Relaxed structures: Au3In2 with Ni on 4 of 12 Au sites and Sn on 1 of 8 In sites

The cell and atoms relaxed within their starting symmetry. The learned potential PET-MAD chose the sites of any additives.

The crystal (Au8In7Ni4Sn), relaxed in r2SCAN:
20
Lattice="7.3392 0.1593 -0.2431 -1.3991 6.7883 -0.059 -3.2344 -3.5961 7.7728" pbc="T T T"
Au 2.74 3.473 -0.062
Au 5.203 4.581 1.005
Ni 2.223 1.188 1.154
In 0.113 2.789 1.189
In 2.795 6.213 1.17
In 1.521 -1.067 2.405
In 4.219 2.363 2.382
Ni 2.093 3.967 2.489
Au -0.882 0.566 2.557
Au 5.59 -1.664 3.696
Au 1.564 1.648 3.652
Ni 3.554 2.882 4.882
Sn 1.462 4.468 4.931
Au 0.617 -0.679 5.091
In -1.791 0.95 5.197
In 2.896 0.629 6.155
Au 0.471 2.251 6.284
In -0.386 -2.918 6.441
Ni -2.512 -1.329 6.432
Au -4.433 3.205 7.655
